Relaxed structures from a DFT study of an O vacancy in amorphous In-Ga-Zn oxide (In:Ga:Zn = 2:1:1)

They can include metastable forms and reference structures, such as a clean host or a free molecule. Learned potentials proposed many of the starting structures, and made any amorphous part.

A periodic cell (Ga18In36O98Zn18, charge +2), relaxed in r2SCAN:
170
Lattice="13.0015 0 0 0 13.0015 0 0 0 13.0015" pbc="T T T"
O 3.238 1.674 0.012
O 12.118 6.317 0.047
Zn 7.23 2.879 0.123
In 2.802 3.636 0.247
O 0.752 4.12 0.285
Ga 2.277 12.386 0.344
O 7.664 6.305 0.524
In 1.165 6.376 0.523
O 3.881 10.915 0.515
O 11.259 11.421 0.545
In 9.548 12.654 0.46
O 6.599 1.012 0.589
In 3.755 8.807 0.63
Ga 7.798 8.159 0.712
O 9.586 8.69 0.693
O 5.663 3.976 0.85
O 3.224 5.569 0.903
Ga 9.078 5.239 0.98
O 5.314 7.534 0.982
Zn 4.738 1.376 1.127
O 1.849 8.281 1.136
O 11.37 3.532 1.387
O 1.088 11.244 1.382
Ga 9.955 2.418 1.553
O 8.431 3.592 1.707
O 12.115 8.647 1.719
In 12.523 12.701 1.782
O 3.214 0.048 1.889
Ga 0.762 9.504 1.918
O 10.564 0.739 2.111
In 10.476 9.953 2.135
O 8.935 11.453 2.075
O 2.451 3.288 2.383
In 0.217 3.552 2.376
O 10.025 5.917 2.396
O 7.277 8.825 2.397
Zn 6.896 0.759 2.62
In 4.228 11.368 2.601
O 1.076 5.71 2.658
Ga 2.949 5.107 2.765
Zn 7.312 10.686 2.768
O 0.349 1.324 2.886
Zn 2.347 1.4 2.895
O 5.388 2.035 2.889
In 6.248 4.017 2.89
Zn 11.31 7.259 2.878
O 4.145 9.248 2.952
In 5.582 7.666 3.083
O 6.085 12.053 3.162
O 4.716 5.645 3.375
O 11.603 11.389 3.442
O 7.454 5.514 3.728
O 8.324 1.123 3.85
O 10.072 8.646 3.83
O 0.915 9.544 3.775
Ga 9.261 5.23 3.913
In 9.715 12.472 3.854
O 10.075 3.648 4.388
O 0.015 3.419 4.57
O 3.473 11.421 4.565
O 2.552 4.8 4.681
In 1.032 6.457 4.664
O 11.952 6.505 4.658
Zn 8.334 9.101 4.651
O 8.234 11.102 4.709
O 2.863 1.35 4.811
Zn 4.93 1.77 4.776
In 2.833 9.45 4.779
Ga 12.835 10.693 4.775
In 12.641 1.242 4.955
O 5.922 3.541 5.043
O 2.831 7.413 4.978
O 6.571 8.004 4.999
Ga 9.33 2.1 5.071
O 0.648 12.385 5.113
O 10.674 0.812 5.206
Zn 11.601 4.544 5.369
In 4.493 5.042 5.476
Zn 7.414 6.328 5.547
Zn 6.68 11.939 5.493
Ga 2.467 12.614 5.458
O 9.428 6.141 5.58
In 1.905 3.117 5.693
In 10.715 7.969 5.823
O 5.63 0.431 5.957
O 11.836 9.776 6.04
O 1.53 10.111 6.467
O 3.765 3.339 6.646
O 8.815 8.739 6.569
O 8.636 2.378 6.718
Zn 6.965 3.38 6.675
O 4.004 9.173 6.698
O 0.621 1.932 6.813
O 1.047 6.378 6.776
In 6.016 8.739 6.887
O 4.772 6.319 7.053
O 7.357 5.285 7.203
In 2.896 7.311 7.158
O 6.707 10.697 7.194
O 11.419 4.531 7.312
O 2.935 12.596 7.306
In 9.392 5.543 7.766
In 8.967 10.358 7.809
In 4.98 0.737 7.874
O 10.789 7.13 7.911
In 12.903 10.213 7.856
In 2.997 10.521 7.977
O 9.461 12.321 8.093
O 12.657 12.368 8.074
O 6.409 2.349 8.234
In 1.308 0.626 8.276
In 12.769 6.024 8.311
In 8.295 1.07 8.361
Ga 3.641 3.565 8.437
O 3.366 1.725 8.849
O 2.205 4.667 8.777
O 10.943 10.089 8.778
In 6.086 6.015 8.852
O 6.093 8.095 8.855
In 11.324 3.237 8.986
Ga 11.079 12.615 8.982
O 6.512 12.803 8.963
O 10.473 1.41 9.107
Ga 6.311 10.983 9.125
O 2.969 7.627 9.208
O 12.91 7.966 9.159
O 1.432 10.348 9.336
O 9.505 4.165 9.39
O 5.06 4.268 9.382
Ga 11.097 8.343 9.369
O 4.514 10.571 9.407
O 7.871 10.052 9.628
O 8.023 6.309 9.747
O 12.558 4.642 9.948
Ga 6.343 2.939 10.066
Zn 4.622 8.404 10.112
O 1.056 1.57 10.183
Zn 1.17 3.62 10.159
O 7.979 1.736 10.361
In 3.108 5.776 10.426
Zn 8.065 8.142 10.39
In 1.423 8.634 10.584
Ga 8.643 4.946 10.832
O 10.079 7.96 10.796
O 11.693 12.597 10.798
In 3.264 1.449 10.976
O 5.331 1.694 10.973
O 5.006 6.495 10.981
Zn 9.772 1.823 11.09
O 2.841 3.719 11.159
Ga 12.773 0.995 11.439
O 11.639 2.48 11.37
O 7.101 4.066 11.421
O 5.928 11.409 11.351
In 6.798 0.301 11.503
O 1.677 6.76 11.526
O 3.495 9.216 11.52
Ga 4.138 10.993 11.47
O 2.9 12.384 11.53
O 12.735 9.316 11.748
Zn 7.715 10.476 11.666
Zn 12.135 11.06 11.831
O 8.547 12.139 11.782
O 7.213 8.732 12.071
O 9.766 4.87 12.288
In 11.846 4.346 12.401
In 11.235 8.085 12.568
In 5.649 5.801 12.853
O 0.566 0.371 12.962
O 9.249 1.713 12.957

A periodic cell (Ga18In36O98Zn18, charge +2), relaxed in HSE06:
170
Lattice="13.0015 0 0 0 13.0015 0 0 0 13.0015" pbc="T T T"
O 3.266 1.701 0.001
O 12.138 6.318 0.024
Zn 7.2 2.924 0.132
In 2.77 3.634 0.246
O 0.74 4.126 0.3
Ga 2.269 12.374 0.337
In 1.169 6.377 0.535
O 3.85 10.916 0.512
O 11.274 11.415 0.543
In 9.572 12.628 0.458
O 6.597 1.062 0.572
O 7.646 6.316 0.554
In 3.724 8.826 0.612
Ga 7.832 8.162 0.744
O 9.619 8.665 0.714
O 5.68 4.038 0.877
O 3.216 5.548 0.91
Ga 9.058 5.237 0.985
O 5.256 7.561 1.012
Zn 4.734 1.372 1.143
O 1.844 8.28 1.146
O 11.382 3.516 1.401
O 1.07 11.244 1.363
Ga 9.967 2.398 1.524
O 8.455 3.572 1.672
O 12.121 8.645 1.73
In 12.524 12.705 1.774
O 3.2 0.05 1.871
Ga 0.76 9.509 1.92
O 10.575 0.727 2.104
In 10.495 9.948 2.14
O 8.963 11.435 2.071
O 2.442 3.285 2.382
In 0.224 3.549 2.382
O 10.021 5.901 2.398
O 7.264 8.83 2.404
Zn 6.898 0.775 2.612
In 4.201 11.372 2.598
O 1.082 5.706 2.666
Zn 7.313 10.706 2.749
Ga 2.948 5.103 2.765
O 0.34 1.323 2.881
Zn 2.333 1.392 2.897
O 5.396 2.056 2.892
In 6.22 4.037 2.91
Zn 11.289 7.261 2.889
O 4.126 9.267 2.979
O 6.063 12.066 3.028
In 5.557 7.71 3.094
O 4.709 5.67 3.393
O 11.599 11.394 3.436
O 7.467 5.47 3.745
O 8.346 1.126 3.821
O 10.075 8.659 3.835
O 0.924 9.585 3.766
In 9.717 12.477 3.832
Ga 9.27 5.22 3.921
O 10.072 3.648 4.422
O 0.026 3.414 4.564
O 3.46 11.428 4.56
O 2.557 4.792 4.678
In 1.033 6.434 4.672
O 11.962 6.512 4.667
Zn 8.344 9.137 4.681
O 8.201 11.131 4.677
O 2.862 1.342 4.809
Zn 4.934 1.759 4.774
In 2.81 9.464 4.792
Ga 12.838 10.716 4.764
In 12.638 1.251 4.943
O 2.782 7.436 5.007
O 6.566 8.012 5.015
Ga 9.334 2.084 5.065
O 5.906 3.544 5.056
O 0.638 12.409 5.102
O 10.681 0.806 5.185
Zn 11.611 4.537 5.368
In 4.484 5.032 5.479
Zn 7.425 6.336 5.537
Ga 2.453 12.606 5.469
O 9.434 6.159 5.571
Zn 6.695 11.921 5.577
In 1.918 3.105 5.678
In 10.73 7.983 5.818
O 5.613 0.413 5.959
O 11.868 9.772 6.028
O 1.528 10.199 6.452
O 8.876 8.779 6.567
O 8.608 2.318 6.7
O 3.75 3.348 6.652
Zn 6.975 3.384 6.681
O 3.956 9.163 6.716
O 0.634 1.932 6.791
O 1.057 6.327 6.778
In 5.952 8.717 6.885
O 4.771 6.317 7.032
O 7.378 5.294 7.206
In 2.888 7.277 7.17
O 6.704 10.642 7.191
O 11.403 4.521 7.306
O 2.921 12.609 7.318
In 9.409 5.548 7.739
In 12.897 10.26 7.83
In 4.98 0.75 7.872
O 10.797 7.121 7.9
In 8.989 10.333 7.867
In 2.981 10.532 7.979
O 9.473 12.3 8.132
O 12.667 12.391 8.094
O 6.411 2.341 8.229
In 1.312 0.655 8.264
In 12.762 6.001 8.29
In 8.286 1.041 8.353
Ga 3.67 3.572 8.443
O 2.252 4.678 8.795
O 6.052 8.075 8.834
O 10.971 10.051 8.768
O 3.382 1.736 8.853
In 6.103 6.013 8.85
O 6.515 12.78 8.886
In 11.306 3.258 8.996
Ga 11.091 12.653 8.986
O 10.478 1.432 9.092
Ga 6.3 10.974 9.103
O 2.958 7.602 9.209
O 12.914 7.886 9.194
O 1.412 10.296 9.306
O 9.509 4.204 9.379
O 5.101 4.268 9.37
Ga 11.126 8.315 9.367
O 4.503 10.581 9.392
O 7.844 10.033 9.634
O 7.997 6.316 9.785
O 12.582 4.622 9.899
Ga 6.36 2.917 10.056
Zn 1.189 3.612 10.135
Zn 4.601 8.383 10.111
O 1.065 1.565 10.172
O 7.987 1.69 10.341
In 3.107 5.773 10.447
Zn 8.102 8.131 10.451
In 1.407 8.606 10.573
Ga 8.643 4.946 10.834
O 10.104 7.964 10.799
O 11.694 12.616 10.797
O 5.342 1.663 10.935
In 3.281 1.456 10.978
O 4.99 6.479 11.014
Zn 9.781 1.796 11.079
O 2.839 3.72 11.168
O 5.906 11.443 11.334
Ga 12.78 1.011 11.433
O 11.652 2.502 11.365
O 7.134 4.019 11.404
In 6.809 0.313 11.54
O 3.493 9.231 11.509
Ga 4.125 11.004 11.451
O 2.9 12.399 11.529
O 1.716 6.777 11.559
O 12.73 9.314 11.731
Zn 7.656 10.481 11.663
Zn 12.143 11.067 11.829
O 8.517 12.124 11.826
O 7.233 8.73 12.112
O 9.765 4.894 12.294
In 11.832 4.341 12.439
In 11.253 8.082 12.567
O 9.305 1.66 12.941
In 5.614 5.852 12.9
O 0.565 0.373 12.954

A periodic cell (Ga18In36O98Zn18, charge +2), relaxed in r2SCAN:
170
Lattice="13.0015 0 0 0 13.0015 0 0 0 13.0015" pbc="T T T"
O 0.497 0.499 0.012
O 3.168 1.634 0.052
O 12.112 6.322 0.084
Zn 7.235 2.861 0.162
In 2.797 3.638 0.277
O 0.749 4.118 0.307
Ga 2.183 12.635 0.366
O 7.717 6.302 0.498
In 9.534 12.658 0.486
O 6.58 0.992 0.619
In 1.161 6.389 0.559
O 4.223 10.767 0.594
O 11.253 11.434 0.563
Ga 7.8 8.156 0.728
In 3.809 8.718 0.665
O 9.587 8.701 0.711
O 5.653 3.96 0.864
O 3.196 5.574 0.944
Ga 9.112 5.234 0.998
O 5.367 7.45 1.019
Zn 4.722 1.36 1.146
O 1.865 8.301 1.146
O 1.098 11.3 1.325
O 11.365 3.532 1.405
Ga 9.947 2.423 1.581
O 8.431 3.602 1.733
O 12.134 8.672 1.733
In 12.494 12.706 1.823
O 3.231 0.016 1.915
Ga 0.783 9.553 1.895
O 10.55 0.744 2.135
O 8.93 11.452 2.097
In 10.477 9.954 2.157
O 2.453 3.27 2.401
In 0.213 3.54 2.397
O 10.033 5.927 2.421
O 7.29 8.814 2.421
In 4.247 11.319 2.622
Zn 6.874 0.745 2.659
O 1.057 5.692 2.689
Ga 2.937 5.097 2.795
Zn 7.309 10.676 2.784
O 0.36 1.317 2.916
Zn 2.364 1.387 2.941
O 5.372 2.032 2.908
In 6.236 4.018 2.91
Zn 11.329 7.269 2.893
O 4.16 9.189 3.013
In 5.615 7.628 3.119
O 6.089 12.036 3.238
O 4.704 5.623 3.41
O 11.601 11.398 3.465
O 7.439 5.536 3.738
O 10.081 8.644 3.847
O 0.945 9.61 3.751
O 8.315 1.124 3.869
Ga 9.249 5.245 3.931
In 9.705 12.47 3.884
O 10.055 3.655 4.402
O 0.005 3.415 4.599
O 3.477 11.406 4.579
O 2.545 4.772 4.708
In 1.015 6.411 4.704
O 11.941 6.502 4.684
Zn 8.341 9.099 4.673
O 8.252 11.095 4.737
O 2.862 1.34 4.848
Zn 4.928 1.77 4.8
In 2.836 9.425 4.792
Ga 12.85 10.699 4.791
In 12.636 1.244 4.987
O 2.792 7.39 5.015
O 6.578 8.002 5.036
Ga 9.318 2.104 5.09
O 5.928 3.536 5.063
O 0.647 12.395 5.141
O 10.667 0.82 5.223
Zn 11.581 4.537 5.392
In 4.486 5.024 5.505
Zn 6.668 11.931 5.485
Ga 2.47 12.593 5.478
O 9.42 6.142 5.603
Zn 7.411 6.329 5.581
In 1.898 3.106 5.735
In 10.716 7.969 5.844
O 5.634 0.435 5.972
O 11.852 9.767 6.048
O 1.532 10.129 6.471
O 8.826 8.74 6.588
O 8.633 2.379 6.741
O 3.768 3.316 6.678
Zn 6.963 3.38 6.702
O 3.993 9.146 6.705
O 1.041 6.33 6.815
O 0.607 1.937 6.856
In 6.01 8.762 6.911
O 4.747 6.284 7.093
O 7.352 5.282 7.23
In 2.884 7.29 7.186
O 6.715 10.71 7.203
O 11.401 4.531 7.337
O 2.937 12.595 7.328
In 9.385 5.546 7.793
In 8.951 10.366 7.818
In 4.976 0.735 7.881
O 10.784 7.132 7.938
In 12.905 10.215 7.868
In 3 10.511 7.989
O 9.453 12.325 8.108
O 12.648 12.371 8.09
In 1.306 0.615 8.298
O 6.4 2.353 8.261
In 12.748 6.03 8.345
In 8.284 1.07 8.38
Ga 3.658 3.563 8.468
O 2.229 4.665 8.819
O 10.941 10.103 8.789
O 3.374 1.72 8.883
In 6.08 6.018 8.877
O 6.105 8.088 8.863
In 11.317 3.233 9.004
Ga 11.069 12.609 8.998
O 6.505 12.812 8.981
O 10.461 1.406 9.134
O 2.962 7.633 9.233
O 12.908 7.975 9.183
Ga 6.298 10.991 9.159
O 1.429 10.356 9.347
O 9.499 4.161 9.416
O 5.069 4.265 9.424
Ga 11.095 8.359 9.388
O 4.529 10.499 9.384
O 7.87 10.058 9.644
O 8.025 6.31 9.772
O 12.566 4.632 9.968
Ga 6.342 2.942 10.098
Zn 4.611 8.457 10.101
O 1.062 1.56 10.213
Zn 1.186 3.621 10.183
O 7.963 1.745 10.385
Zn 8.055 8.15 10.399
In 3.113 5.79 10.462
In 1.43 8.648 10.613
O 10.077 7.97 10.815
O 11.696 12.593 10.815
Ga 8.65 4.955 10.858
In 3.272 1.444 10.997
O 5.329 1.716 11.04
O 5.014 6.509 10.995
Zn 9.748 1.85 11.113
O 2.856 3.707 11.197
O 5.925 11.414 11.301
Ga 12.736 1.019 11.437
O 11.611 2.498 11.371
In 6.792 0.301 11.524
O 7.1 4.082 11.458
O 1.666 6.76 11.552
O 3.484 9.218 11.564
Zn 7.711 10.477 11.681
Ga 4.173 10.973 11.674
O 2.933 12.37 11.653
O 12.732 9.319 11.767
O 8.539 12.144 11.806
Zn 12.123 11.057 11.853
O 7.208 8.737 12.091
O 9.783 4.851 12.303
In 11.858 4.352 12.417
In 11.234 8.09 12.588
In 5.728 5.763 12.819
O 9.226 1.72 12.985

A periodic cell (Ga18In36O98Zn18, charge +2), relaxed in HSE06:
170
Lattice="13.0015 0 0 0 13.0015 0 0 0 13.0015" pbc="T T T"
O 0.492 0.507 0.004
O 3.175 1.65 0.048
O 12.136 6.325 0.061
Zn 7.212 2.892 0.171
In 2.759 3.633 0.278
O 0.732 4.12 0.321
Ga 2.172 12.646 0.364
O 7.699 6.313 0.529
In 9.552 12.635 0.479
O 6.574 1.026 0.612
In 1.167 6.39 0.57
In 3.785 8.728 0.647
O 4.21 10.76 0.609
O 11.264 11.433 0.559
O 9.624 8.672 0.73
Ga 7.837 8.162 0.753
O 5.673 4.011 0.889
Ga 9.091 5.232 1.006
O 3.18 5.547 0.954
O 5.308 7.458 1.048
Zn 4.715 1.367 1.159
O 1.863 8.303 1.156
O 1.085 11.307 1.305
O 11.375 3.517 1.42
Ga 9.957 2.405 1.553
O 8.452 3.582 1.703
O 12.143 8.675 1.74
In 12.491 12.709 1.816
O 3.223 0.016 1.906
Ga 0.784 9.563 1.892
O 10.556 0.733 2.125
O 8.954 11.438 2.085
In 10.494 9.95 2.158
O 2.442 3.264 2.403
In 0.218 3.536 2.405
O 10.029 5.909 2.425
O 7.275 8.82 2.418
In 4.231 11.323 2.631
Zn 6.869 0.755 2.659
O 1.06 5.684 2.7
Ga 2.934 5.089 2.798
Zn 7.318 10.691 2.772
O 0.347 1.315 2.909
Zn 2.348 1.375 2.948
O 5.375 2.05 2.912
In 6.208 4.035 2.929
Zn 11.309 7.271 2.899
O 4.152 9.208 3.046
In 5.594 7.665 3.127
O 6.074 12.041 3.189
O 4.696 5.641 3.429
O 11.598 11.402 3.452
O 0.957 9.652 3.737
O 8.332 1.121 3.847
O 7.448 5.494 3.753
O 10.088 8.655 3.847
Ga 9.254 5.234 3.939
In 9.709 12.473 3.86
O 10.046 3.652 4.437
O 0.012 3.408 4.594
O 3.463 11.413 4.579
O 2.548 4.763 4.708
In 1.013 6.388 4.713
O 11.95 6.507 4.691
Zn 8.356 9.126 4.7
O 8.238 11.116 4.701
Zn 4.923 1.763 4.802
In 2.816 9.437 4.8
Ga 12.854 10.72 4.774
O 2.853 1.329 4.85
In 12.631 1.255 4.976
O 2.739 7.413 5.042
O 6.576 8.007 5.047
Ga 9.318 2.086 5.086
O 5.912 3.538 5.076
O 0.63 12.42 5.127
O 10.673 0.813 5.202
Zn 11.585 4.528 5.393
In 4.477 5.009 5.507
Zn 6.666 11.923 5.502
Ga 2.448 12.579 5.494
O 9.424 6.157 5.595
Zn 7.418 6.332 5.573
In 1.908 3.092 5.723
In 10.734 7.979 5.837
O 5.617 0.422 5.974
O 11.89 9.758 6.03
O 1.532 10.229 6.449
O 8.89 8.774 6.583
O 8.602 2.318 6.726
O 3.753 3.318 6.684
Zn 6.969 3.381 6.711
O 3.946 9.133 6.714
O 0.616 1.94 6.837
O 1.052 6.279 6.82
In 5.953 8.753 6.901
O 4.744 6.27 7.075
O 7.372 5.288 7.235
In 2.88 7.252 7.198
O 6.722 10.669 7.181
O 11.381 4.523 7.332
O 2.922 12.61 7.343
In 9.399 5.555 7.774
In 12.9 10.269 7.837
In 4.975 0.745 7.876
O 10.795 7.124 7.927
In 8.971 10.348 7.86
In 2.987 10.52 7.986
O 9.462 12.308 8.149
O 12.658 12.398 8.111
In 1.309 0.647 8.289
O 6.398 2.341 8.262
In 12.742 6.008 8.325
In 8.27 1.04 8.374
Ga 3.69 3.568 8.473
O 2.281 4.676 8.84
O 6.071 8.068 8.831
O 10.968 10.067 8.769
O 3.392 1.728 8.892
In 6.095 6.019 8.876
O 6.501 12.791 8.92
In 11.298 3.254 9.013
Ga 11.078 12.648 9.004
O 10.465 1.428 9.124
Ga 6.291 10.981 9.114
O 2.956 7.611 9.234
O 12.912 7.893 9.224
O 1.411 10.3 9.31
O 4.534 10.486 9.34
O 9.502 4.198 9.409
O 5.11 4.266 9.413
Ga 11.125 8.336 9.383
O 7.845 10.041 9.639
O 8.005 6.318 9.805
O 12.589 4.61 9.918
Ga 6.358 2.925 10.093
Zn 4.591 8.463 10.08
O 1.07 1.558 10.204
Zn 1.208 3.619 10.162
O 7.965 1.706 10.367
In 3.122 5.791 10.482
Zn 8.096 8.142 10.452
In 1.418 8.621 10.6
O 10.104 7.981 10.815
O 11.699 12.613 10.816
Ga 8.649 4.956 10.862
In 3.288 1.456 11.001
O 5.339 1.699 11.024
O 5.009 6.493 11.022
Zn 9.752 1.828 11.103
O 2.858 3.708 11.21
O 5.896 11.446 11.289
Ga 12.74 1.041 11.432
O 11.618 2.521 11.369
O 7.13 4.043 11.451
In 6.796 0.308 11.553
O 1.713 6.778 11.586
O 3.486 9.241 11.556
Zn 7.651 10.484 11.663
Ga 4.165 10.988 11.701
O 2.935 12.387 11.662
O 12.732 9.321 11.752
O 8.506 12.131 11.841
Zn 12.138 11.067 11.853
O 7.233 8.735 12.124
O 9.782 4.879 12.311
In 11.842 4.349 12.456
In 11.255 8.087 12.582
In 5.708 5.803 12.855
O 9.269 1.675 12.969

A periodic cell (Ga18In36O98Zn18, charge +2), relaxed in r2SCAN:
170
Lattice="13.0015 0 0 0 13.0015 0 0 0 13.0015" pbc="T T T"
O 3.247 1.67 0.022
Zn 7.23 2.877 0.144
O 12.114 6.306 0.065
In 2.802 3.63 0.25
O 0.752 4.113 0.286
Ga 2.276 12.371 0.363
O 7.658 6.294 0.52
In 1.162 6.366 0.533
O 3.85 10.904 0.545
O 11.247 11.415 0.542
In 9.534 12.649 0.461
O 6.599 1.012 0.611
In 3.75 8.792 0.65
Ga 7.781 8.149 0.7
O 9.575 8.672 0.685
O 5.656 3.967 0.869
O 3.222 5.562 0.915
Ga 9.074 5.235 0.984
O 5.316 7.523 0.984
Zn 4.737 1.376 1.146
O 1.844 8.269 1.164
O 11.383 3.509 1.394
O 1.072 11.239 1.398
Ga 9.954 2.413 1.555
O 8.44 3.586 1.71
O 12.109 8.648 1.733
In 12.509 12.702 1.772
O 3.212 0.046 1.904
Ga 0.758 9.498 1.937
O 10.549 0.73 2.116
In 10.452 9.94 2.117
O 8.916 11.444 2.071
O 2.438 3.275 2.383
In 0.217 3.541 2.396
O 10.031 5.908 2.398
O 7.274 8.821 2.387
Zn 6.878 0.756 2.644
In 4.218 11.363 2.617
O 1.065 5.695 2.665
Ga 2.945 5.096 2.773
Zn 7.295 10.677 2.776
O 0.348 1.28 2.93
Zn 2.346 1.397 2.909
O 5.374 2.031 2.922
In 6.215 4.018 2.919
Zn 11.315 7.25 2.886
O 4.153 9.24 2.961
In 5.588 7.656 3.088
O 6.072 12.044 3.195
O 4.71 5.647 3.391
O 11.571 11.392 3.424
O 7.465 5.488 3.723
O 10.085 8.648 3.838
O 0.91 9.55 3.803
O 8.308 1.118 3.873
Ga 9.27 5.208 3.912
In 9.688 12.469 3.851
O 10.086 3.629 4.388
O 0.008 3.391 4.591
O 3.413 11.404 4.561
O 2.545 4.776 4.67
In 1.039 6.437 4.676
O 11.956 6.497 4.668
Zn 8.344 9.091 4.655
Ga 12.75 10.68 4.724
O 8.225 11.09 4.707
O 2.843 1.354 4.833
Zn 4.913 1.797 4.818
In 2.846 9.425 4.785
In 12.65 1.189 4.99
O 2.853 7.385 4.966
O 6.603 7.983 4.989
Ga 9.338 2.089 5.083
O 5.878 3.574 5.075
O 10.671 0.788 5.21
O 0.645 12.29 5.208
Zn 11.602 4.528 5.383
In 4.446 5.102 5.52
Zn 7.418 6.296 5.537
Zn 6.665 11.925 5.499
Ga 2.472 12.631 5.468
O 9.435 6.117 5.584
In 1.878 3.128 5.727
In 10.723 7.951 5.831
O 5.583 0.406 5.97
O 11.851 9.774 6.051
O 8.827 8.723 6.575
O 4.115 9.256 6.645
O 8.631 2.374 6.723
O 3.737 3.362 6.664
Zn 6.953 3.375 6.681
O 1.61 9.561 6.699
O 0.627 1.882 6.828
O 1.076 6.289 6.778
In 6.065 8.706 6.891
O 4.726 6.395 7.083
O 7.343 5.282 7.203
In 2.808 7.469 7.15
O 6.755 10.683 7.195
O 11.422 4.511 7.326
O 2.891 12.509 7.315
In 9.385 5.528 7.775
In 8.992 10.344 7.813
In 4.998 0.72 7.906
O 10.799 7.105 7.914
In 12.931 10.139 7.889
In 3.033 10.463 8.033
O 9.473 12.309 8.096
O 12.662 12.311 8.074
O 6.417 2.332 8.239
In 1.303 0.573 8.302
In 12.786 6.002 8.315
In 8.31 1.062 8.371
Ga 3.619 3.546 8.458
O 3.362 1.689 8.844
O 2.179 4.641 8.807
In 6.061 6.016 8.843
O 10.954 10.056 8.784
O 6.127 8.101 8.88
In 11.324 3.229 9.005
Ga 11.092 12.594 8.981
O 6.527 12.782 8.987
O 10.486 1.394 9.109
Ga 6.341 10.957 9.097
O 2.975 7.66 9.22
O 12.92 7.958 9.164
O 9.499 4.147 9.397
O 5.058 4.252 9.374
Ga 11.097 8.31 9.378
O 1.443 10.395 9.398
O 4.556 10.56 9.446
O 7.894 10.051 9.638
O 8.012 6.286 9.741
O 12.551 4.637 9.972
Ga 6.343 2.934 10.07
Zn 4.646 8.395 10.143
O 1.059 1.551 10.195
Zn 1.16 3.604 10.194
O 7.982 1.733 10.367
In 3.093 5.782 10.414
Zn 8.047 8.127 10.373
In 1.431 8.645 10.604
Ga 8.637 4.936 10.838
O 10.071 7.923 10.797
O 11.701 12.583 10.799
In 3.263 1.434 10.987
O 5.329 1.681 10.963
O 4.997 6.479 10.98
Zn 9.774 1.808 11.095
O 2.85 3.709 11.164
Ga 12.775 0.98 11.449
O 11.641 2.466 11.377
O 7.094 4.057 11.434
O 5.928 11.415 11.44
In 6.799 0.299 11.515
O 1.679 6.765 11.537
O 3.507 9.21 11.544
Ga 4.148 10.989 11.504
O 2.903 12.375 11.551
Zn 7.708 10.472 11.668
O 12.723 9.299 11.755
Zn 12.121 11.041 11.828
O 8.554 12.136 11.774
O 7.204 8.721 12.058
O 9.766 4.862 12.292
In 11.845 4.337 12.409
In 11.226 8.063 12.567
In 5.642 5.785 12.855
O 0.569 0.375 12.979
O 9.247 1.707 12.959
